Relaxed structures: amorphous Si54Ti25La21 oxide

A learned potential made each cell by melting and quenching, and DFT then relaxed it at 0 K.

A cell of the glass, with its volume free (La8O68Si19Ti9), relaxed in r2SCAN+rVV10:
104
Lattice="11.1377 0 0 0 11.1377 0 0 0 11.1377" pbc="T T T"
Ti 8.325 2.596 0.014
O 4.94 3.069 0.259
O 1.736 1.19 0.423
O 7.868 0.66 0.495
O 3.172 9.942 0.612
O 6.097 5.531 1.021
La 5.633 10.02 1.113
O 0.82 3.634 1.291
O 0.152 9.779 1.427
Si 0.488 5.241 1.543
O 10.05 5.755 1.495
O 4.604 7.543 1.608
Si 4.631 2.471 1.758
O 1.84 6.207 1.828
O 4.67 0.856 1.85
O 8.611 3.144 1.894
Ti 1.393 1.958 2.118
O 3.127 2.892 2.183
Si 5.404 6.26 2.314
O 10.558 1.25 2.448
La 2.016 8.756 2.419
O 5.883 2.929 2.707
O 7.107 9.237 2.707
O 2.1 0.331 2.87
Si 9.246 2.071 2.934
O 4.339 5.417 3.15
O 6.717 6.683 3.233
O 4.267 9.709 3.162
O 0.393 5.069 3.31
La 8.869 5.16 3.406
O 7.919 1.252 3.496
Ti 2.504 5.617 3.588
Ti 3.841 0.146 3.671
Si 7.298 8.16 3.831
Si 6.506 1.98 3.896
O 0.22 8.88 3.945
O 1.173 2.442 4.021
O 9.768 3.017 4.155
O 8.868 7.734 4.209
O 2.501 7.195 4.279
La 0.292 0.117 4.531
O 5.36 0.999 4.451
Ti 0.404 3.852 4.767
O 6.893 3.119 5.034
Si 10.18 8.476 4.98
O 2.005 4.803 5.2
O 6.519 8.346 5.243
O 2.771 10.681 5.17
O 9.87 5.102 5.485
O 9.751 9.918 5.619
O 10.782 7.668 6.237
O 4.075 8.522 6.291
Si 6.28 3.218 6.52
O 4.748 3.701 6.47
Si 5.615 8.096 6.536
Si 3.191 9.926 6.546
O 0.138 3.309 6.632
O 2.476 2.315 6.737
La 1.855 6.768 6.685
O 0.377 0.65 6.854
O 8.884 2.325 6.942
Ti 9.536 4.093 6.942
O 5.537 6.509 6.996
O 7.167 4.466 7.23
O 1.868 9.32 7.218
O 4.236 10.898 7.309
O 6.429 1.81 7.377
Si 0.974 2.059 7.362
Si 3.459 3.419 7.446
Si 7.995 1.37 7.843
O 6.276 8.854 7.814
La 10.733 9.701 7.82
O 2.685 4.708 8.017
O 8.33 10.944 8.007
Si 6.353 5.627 8.094
O 9.701 5.07 8.342
O 0.725 7.132 8.614
Ti 4.664 0.783 8.737
O 4.094 2.607 8.733
O 0.918 2.272 8.931
O 7.283 6.736 8.928
O 5.525 4.902 9.247
Si 6.509 8.202 9.275
O 8.038 1.737 9.427
O 3.208 0.359 9.659
O 5.937 0.045 9.789
O 5.068 7.84 9.947
Ti 7.921 10.965 10.049
O 1.024 10.148 10.122
Si 0.841 7.059 10.178
O 9.691 10.286 10.214
La 2.134 3.448 10.321
O 7.351 9.048 10.33
La 9.144 5.603 10.437
O 9.763 3.373 10.669
O 7.241 4.033 10.731
O 2.231 7.673 10.74
O 10.717 7.974 10.724
O 0.633 5.563 10.827
Si 2.286 10.938 10.846
Si 5.603 4.513 10.888
O 3.933 5.297 10.967
Ti 3.874 7.057 11.078
Si 10.889 9.612 11.064

A cell of the glass, with its volume free (La6O65Si19Ti9), relaxed in r2SCAN+rVV10:
99
Lattice="10.9642 0 0 0 10.9642 0 0 0 10.9642" pbc="T T T"
Si 8.099 9.656 0.147
O 9.324 10.728 0.051
O 4.781 4.233 0.201
O 3.021 9.572 0.177
Ti 1.973 1.696 0.303
O 0.41 8.594 0.388
Si 9.021 2.974 0.485
O 9.938 4.282 0.491
O 6.773 10.439 0.674
O 1.34 3.294 0.777
O 0.844 5.962 0.817
O 7.607 3.37 1.138
O 0.726 0.287 1.191
Si 10.083 0.366 1.328
Si 0.354 4.5 1.304
O 8.403 8.498 1.265
Ti 1.735 9.463 1.383
O 9.732 1.925 1.497
O 3.173 0.997 1.572
Si 4.642 4.514 1.851
O 4.35 6.114 1.917
O 2.45 7.821 1.948
O 3.488 3.598 2.477
O 9.45 10.493 2.602
Si 7.437 3.649 2.721
Si 9.124 8.859 2.656
O 5.952 4.239 2.785
O 10.549 8.119 2.79
O 0.229 4.453 2.919
Si 3.006 0.573 3.145
O 2.113 10.187 3.131
O 8.558 4.59 3.405
Ti 3.318 7.097 3.354
O 7.572 2.126 3.451
La 6.608 10.532 3.64
O 4.515 0.331 3.755
O 2.699 5.563 3.908
O 8.075 8.644 3.877
O 2.457 1.733 4.168
Ti 2.656 3.751 4.175
O 4.756 8.053 4.197
Ti 10.157 4.581 4.49
Ti 0.29 8.063 4.455
O 1.986 7.874 4.697
Si 8.422 2.085 4.88
O 9.833 2.815 4.899
O 8.73 0.505 5.119
O 10.506 6.49 5.069
O 1.071 4.033 5.339
O 3.894 3.636 5.461
O 10.381 9.359 5.452
Si 4.538 8.061 5.815
O 7.315 2.737 5.873
O 6.139 0.107 5.971
La 4.095 1.424 6.031
La 8.164 7.266 6.003
O 8.676 4.981 6.058
O 3.719 9.45 6.196
Si 9.573 10.53 6.21
O 3.731 6.747 6.34
O 6.107 5.084 6.457
O 5.97 8.071 6.577
Si 7.423 4.168 6.673
O 8.268 9.794 6.909
Si 1.267 3.773 6.973
O 10.441 0.451 7.221
O 1.683 2.194 7.156
Ti 4.377 5.157 7.263
La 1.061 6.717 7.312
Si 6.937 10.678 7.329
O 2.532 4.742 7.434
O 0.082 4.577 7.666
O 9.823 7.652 7.744
O 1.463 9.649 7.689
Si 3.085 9.65 7.692
O 3.309 0.279 8.044
Ti 1.15 0.607 8.033
O 7.514 1.05 8.061
O 7.532 3.718 8.231
O 4.642 3.63 8.428
O 6.044 9.923 8.429
O 7.504 6.908 8.467
O 4.799 6.27 8.71
Ti 5.832 7.853 8.692
O 3.789 8.626 8.686
Si 7.488 2.327 9.034
Si 8.888 7.563 9.061
O 1.428 6.988 9.559
O 1.075 1.089 9.721
O 8.244 8.937 9.672
O 6.108 2.174 9.94
Si 4.738 3.121 9.946
O 8.767 2.33 10.007
O 9.754 6.816 10.213
O 3.563 2.045 10.274
La 4.851 10.698 10.337
O 5.586 8.183 10.417
Si 0.302 7.108 10.728
La 3.554 7.077 10.751

A cell of the glass, with its volume free (La8O66Si19Ti8), relaxed in r2SCAN+rVV10:
101
Lattice="11.0558 0 0 0 11.0558 0 0 0 11.0558" pbc="T T T"
Si 2.913 9.072 0.18
O 3.56 1.483 0.283
O 10.508 3.328 0.315
O 9.877 7.448 0.355
O 4.197 8.048 0.384
O 8.318 1.349 0.631
O 5.822 4.115 0.663
O 8.386 9.977 0.694
Ti 0.763 6.794 0.824
Ti 5.667 8.997 1.175
O 2.159 5.798 1.444
O 2.785 10.139 1.382
O 5.612 10.902 1.525
Si 8.956 0.153 1.612
O 8.506 4.502 1.615
Si 10.086 4.101 1.666
O 10.548 10.932 1.672
O 7.088 8.012 1.782
Ti 4.001 0.757 1.891
O 10.834 5.496 2.015
Ti 7.653 6.269 2.039
La 7.068 2.555 2.307
La 4.091 4.664 2.276
O 0.842 7.79 2.433
O 4.756 2.32 2.529
O 6.195 5.673 2.751
O 10.297 2.997 2.861
O 4.87 8.834 2.864
O 8.182 0.349 3.017
O 2.734 0.899 3.382
Ti 1.332 6.174 3.399
La 0.751 9.998 3.381
O 3.149 6.864 3.633
O 1.361 4.279 3.747
O 8.461 6.555 3.729
Si 4.185 8.04 4.09
O 9.637 8.845 4.123
Si 0.159 3.261 4.191
La 7.199 9.627 4.233
O 7.628 3.68 4.302
O 0 6.543 4.562
Si 9.64 7.317 4.61
O 0.818 1.857 4.711
O 4.634 4.719 4.68
Si 2.434 1.589 4.832
O 3.32 9.206 4.893
O 5.471 7.661 4.999
O 5.472 10.811 5.088
O 10.137 3.701 5.335
La 6.662 5.694 5.328
O 3.001 2.956 5.465
Si 8.593 3.126 5.462
O 8.53 1.552 5.629
O 0.285 10.385 5.699
Si 4.094 10.391 5.742
Si 3.536 4.43 5.808
O 2.408 5.609 5.846
O 2.958 0.491 5.896
O 9.065 7.077 6.142
O 1.352 8.053 6.339
O 7.929 9.374 6.675
O 7.947 3.928 6.794
Si 0.722 9.426 6.91
Si 2.028 6.733 6.988
La 9.391 0.23 7.197
O 4.232 4.478 7.298
Si 8.239 7.907 7.302
O 6.856 7.041 7.441
O 4.279 9.948 7.352
O 0.832 5.998 7.807
O 3.328 7.127 7.836
O 10.518 9.252 7.895
O 1.725 10.213 7.918
Si 8.34 3.811 8.373
Si 3.172 10.563 8.428
O 9.134 2.408 8.58
O 3.466 1.043 8.724
O 0.694 3.482 8.842
O 9.27 5.021 8.848
La 5.188 7.992 8.8
Si 4.003 4.631 8.901
O 8.823 7.78 8.876
Si 1.009 5.048 9.094
O 8.355 10.75 9.226
O 7.034 3.835 9.319
O 2.589 5.099 9.497
O 11.028 0.747 9.637
O 4.347 3.239 9.576
O 5.164 5.611 9.575
Ti 10.603 2.417 9.782
O 3.423 9.732 9.798
Si 4.351 1.687 9.933
O 5.85 1.111 9.978
Ti 9.206 6.45 10.048
O 0.165 5.801 10.266
La 10.333 9.615 10.297
Si 6.391 4.835 10.418
O 6.224 9.394 10.431
Ti 7.215 11.006 10.517
O 7.458 6.043 10.823
O 1.494 8.327 10.912

A cell of the glass, with its volume free (La8O68Si19Ti9), relaxed in r2SCAN+rVV10:
104
Lattice="11.1613 0 0 0 11.1613 0 0 0 11.1613" pbc="T T T"
Si 4.32 1.809 0.138
O 3.516 3.238 0.126
Ti 8.393 5.116 0.05
O 7.298 8.434 0.079
O 10.993 2.017 0.335
O 4.903 7.16 0.362
O 3.292 0.599 0.583
Si 6.37 7.441 0.948
O 8.263 3.398 0.968
O 0.836 4.264 0.977
Ti 7.457 1.823 1.066
O 5.59 1.897 1.087
O 7.186 6.032 1.17
O 1.434 8.35 1.265
O 8.825 0.443 1.433
O 9.65 5.524 1.467
La 2.935 6.215 1.65
O 3.845 9.483 1.937
Si 3.049 10.908 1.966
Si 11.062 5.073 2.105
O 6.247 8.294 2.407
O 1.51 10.892 2.383
O 0.796 6.312 2.516
La 0.974 2.039 3.006
O 7.262 2.203 2.978
Si 4.769 8.704 3.024
Si 9.24 11.119 2.97
O 3.845 0.668 3.082
O 9.548 9.542 3.059
O 10.772 3.954 3.224
La 8.156 4.514 3.289
O 4.133 7.304 3.448
O 10.346 0.944 3.554
La 0.479 8.466 3.557
O 5.87 4.927 3.669
O 3.007 5.067 3.905
O 7.941 0.044 4.049
O 8.827 6.589 4.164
O 5.097 9.782 4.21
Si 7.161 1.445 4.39
Si 4.477 0.123 4.484
Ti 4.629 5.647 4.6
La 7.762 8.663 4.56
O 5.687 1.094 4.937
O 0.257 6.43 5.003
O 2.132 8.7 5.061
O 1.739 2.387 5.253
O 7.817 2.521 5.413
O 3.277 0.162 5.536
O 9.541 4.387 5.518
Ti 9.782 6.333 5.723
O 5.718 6.941 5.679
La 1.589 4.873 5.848
O 10 8.396 5.799
O 4.308 4.439 6.157
Si 2.401 1.336 6.284
Si 8.933 3.198 6.405
O 7.074 9.694 6.4
Si 2.296 8.358 6.614
O 8.13 6.806 6.758
O 9.964 2.066 6.934
O 2.546 6.756 6.964
Si 6.571 6.842 7.035
O 3.635 2.064 7.134
Si 10.485 9.021 7.218
O 9.969 10.555 7.183
O 1.522 0.662 7.417
Si 4.374 3.451 7.403
O 0.929 8.911 7.407
O 10.827 5.724 7.475
O 3.486 9.047 7.492
O 8.262 3.931 7.687
Si 9.427 0.772 7.793
O 7.805 0.98 7.767
Si 6.663 9.573 7.914
O 5.879 3.024 8.01
O 6.098 5.56 7.953
O 6.114 8.015 8.135
Si 6.917 4.26 8.471
O 9.898 8.157 8.492
O 5.57 10.655 8.473
O 3.628 4.196 8.653
Ti 6.37 1.143 8.933
La 2.931 10.847 8.906
La 3.889 7.153 9.05
O 7.887 9.735 8.983
Ti 10.421 6.261 9.113
O 9.908 0.835 9.346
O 4.613 1.466 9.75
O 1.376 3.407 9.747
O 7.119 4.333 10.034
O 8.749 6.598 10.04
Si 2.822 4.09 10.069
O 0.506 7.03 10.1
Ti 8.704 8.581 10.088
O 2.645 8.787 10.073
O 10.15 4.431 10.197
O 7.282 1.24 10.414
O 2.799 5.611 10.533
O 0.94 10.745 10.479
Si 0.153 3.476 10.84
Ti 0.979 8.731 10.814
Ti 10.505 0.237 10.894
O 10.044 9.464 10.985

A cell of the glass, with its volume free (La6O65Si19Ti9), relaxed in r2SCAN+rVV10:
99
Lattice="11.1154 0 0 0 11.1154 0 0 0 11.1154" pbc="T T T"
La 6.483 1.951 0.394
O 10.419 5.703 0.527
Ti 9.141 10.421 0.54
O 7.859 8.996 0.56
Si 6.224 9.142 0.648
O 4.34 1.495 0.68
O 1.96 6.302 0.743
O 3.004 3.77 0.841
O 5.72 7.612 0.857
O 1.663 1.421 1.101
O 8.429 3.7 1.126
Si 3.078 2.187 1.307
Ti 10.172 3.815 1.27
O 10.622 11.06 1.476
Si 2.684 5.154 1.602
O 8.037 0.511 1.763
O 5.735 10.12 1.849
O 7.222 5.904 1.922
Si 0.444 1.084 2.128
O 4.024 5.72 2.315
O 10.738 2.476 2.447
O 6.084 3.196 2.464
Ti 5.614 6.698 2.603
O 1.579 4.706 2.731
O 3.21 2.228 2.997
Ti 7.332 4.275 3.033
O 8.868 9.585 3.134
Si 8.291 0.032 3.279
O 9.385 4.725 3.29
O 1.159 0.657 3.547
O 5.39 8.198 3.64
Ti 5.293 10.04 3.626
O 3.668 10.833 3.649
O 6.091 5.429 3.948
Si 2.698 0.982 4.02
O 6.891 10.992 4.127
O 9.322 0.79 4.213
Si 1.273 5.101 4.278
O 0.112 6.273 4.321
O 8.866 7.26 4.253
La 4.244 4.033 4.416
Si 9.639 5.844 4.417
Si 9.273 8.803 4.485
O 7.603 3.327 4.754
O 2.568 5.809 4.907
O 0.85 3.84 5.144
O 10.766 9.042 5.091
La 10.162 2.498 5.343
O 2.831 1.546 5.497
O 8.492 9.475 5.779
O 5.363 10.302 5.781
O 9.303 5.243 5.882
O 5.209 2.677 5.963
Si 6.795 2.813 6.063
La 1.465 7.689 6.066
O 2.966 9.28 6.115
Ti 7.173 10.718 6.319
O 0.123 0.585 6.395
O 7.48 1.374 6.397
O 4.859 5.64 6.375
Ti 10.373 10.275 6.65
Si 4.38 9.449 6.787
O 5.211 8.108 7.083
O 7.416 6.657 7.228
O 7.063 3.812 7.33
Si 5.839 6.654 7.285
O 11.113 6.12 7.414
Ti 9.182 6.108 7.582
Si 3.864 5.48 7.724
La 3.448 1.679 7.756
O 3.103 4.059 7.761
O 2.563 6.43 7.759
O 9.044 10.96 7.777
O 0.072 9.067 7.887
Ti 1.188 4.864 8.036
O 6.692 10.218 7.991
O 0.232 3.28 8.121
O 4.179 10.306 8.191
O 8.562 2.299 8.736
O 5.119 6.025 8.675
Si 7.74 3.668 8.781
O 8.874 4.879 8.867
O 9.303 7.477 8.928
Si 9.165 0.837 9.051
Si 5.561 10.698 9.053
O 5.501 1.172 9.211
Si 10.558 8.474 9.286
O 10.73 1.008 9.365
O 2.036 2.031 9.482
Si 0.482 2.378 9.534
O 1.135 5.098 9.78
O 6.846 3.972 10.069
O 0.531 7.608 10.117
O 10.079 9.608 10.311
O 8.319 0.408 10.377
O 5.672 9.814 10.391
O 10.894 3.092 10.863
La 7.889 6.119 10.946
Si 0.671 6.203 10.877

A cell of the glass, with its volume free (La8O64Si18Ti8), relaxed in r2SCAN+rVV10:
98
Lattice="11.2273 0 0 0 11.2273 0 0 0 11.2273" pbc="T T T"
O 4.953 4.347 0.026
Ti 9.96 6.57 0.121
O 5.58 8.896 0.232
O 10.072 10.53 0.443
O 8.988 2.215 0.73
O 6.384 0.335 0.834
Si 11.173 9.507 1.003
O 10.572 8.045 1.349
Si 4.049 4.099 1.39
O 2.552 4.845 1.424
O 2.246 7.417 1.442
Ti 9.72 0.804 1.474
La 10.85 3.796 1.456
O 3.787 2.561 1.631
O 3.708 10.183 1.678
O 9.316 5.929 1.808
Ti 5.128 9.138 1.927
O 11.214 1.548 2.025
Si 6.744 0.373 2.365
Si 2.03 6.091 2.358
O 0.57 10.1 2.391
La 2.405 0.911 2.483
O 4.875 4.933 2.535
O 8.371 0.254 2.734
O 0.504 5.803 2.738
O 5.013 7.581 2.908
O 6.367 10.139 3.019
O 6.15 1.693 3.062
Ti 10.046 6.98 3.131
O 8.703 8.274 3.221
Si 4.587 6.175 3.543
O 2.924 6.234 3.733
O 10.069 3.605 3.868
Ti 8.362 9.833 3.934
Si 0.315 9.744 4.004
O 0.22 8.112 4.145
O 3.898 1.06 4.337
O 7.484 4.562 4.287
O 1.379 2.414 4.424
O 10.071 10.327 4.408
Si 5.352 1.709 4.504
O 9.659 6.042 4.681
O 1.546 10.425 4.743
Si 9.028 4.524 4.753
O 5.322 3.232 5.013
O 5.266 5.845 4.973
Ti 0.093 3.158 5.329
Si 6.2 4.544 5.305
O 6.369 0.757 5.37
O 7.389 9.557 5.411
La 1.149 6.845 6.025
O 4.802 9.922 6.102
Si 6.301 10.544 6.071
La 2.378 0.837 6.239
O 9.179 3.756 6.179
O 0.707 4.621 6.193
O 0.163 1.874 6.747
O 6.745 4.583 6.825
O 3.207 7.926 6.949
O 4.314 1.618 7.092
Si 3.938 9.348 7.354
O 9.333 0.503 7.591
O 6.817 10.744 7.602
O 10.864 7.169 7.792
O 8.166 8.066 7.76
Ti 8.117 3.938 7.878
O 2.878 10.392 7.95
Si 10.463 1.573 8.058
Si 7.851 0.606 8.246
O 7.326 2.131 8.208
O 9.064 5.496 8.244
O 2.343 5.836 8.248
Si 9.314 7.114 8.299
Si 4.136 2.082 8.595
O 9.793 2.961 8.573
Ti 3.602 6.971 8.619
O 4.871 8.865 8.604
O 4.596 3.623 8.81
O 2.484 2.062 8.853
La 0.254 4.745 8.89
O 0.195 0.984 9.228
O 5.133 6.172 9.231
O 7.016 4.311 9.608
La 7.107 9.01 9.552
O 4.825 1.121 9.719
Si 5.438 4.666 9.702
O 7.854 0.088 9.773
O 9.144 7.486 9.977
Si 1.41 1.729 10.072
O 2.939 7.812 10.137
La 3.657 10.38 10.44
O 0.876 3.144 10.644
La 6.864 2.097 10.728
O 0.609 6.575 10.725
O 9.987 4.913 10.771
O 1.141 9.224 11.149
O 2.044 0.731 11.162
Si 1.703 7.678 11.157
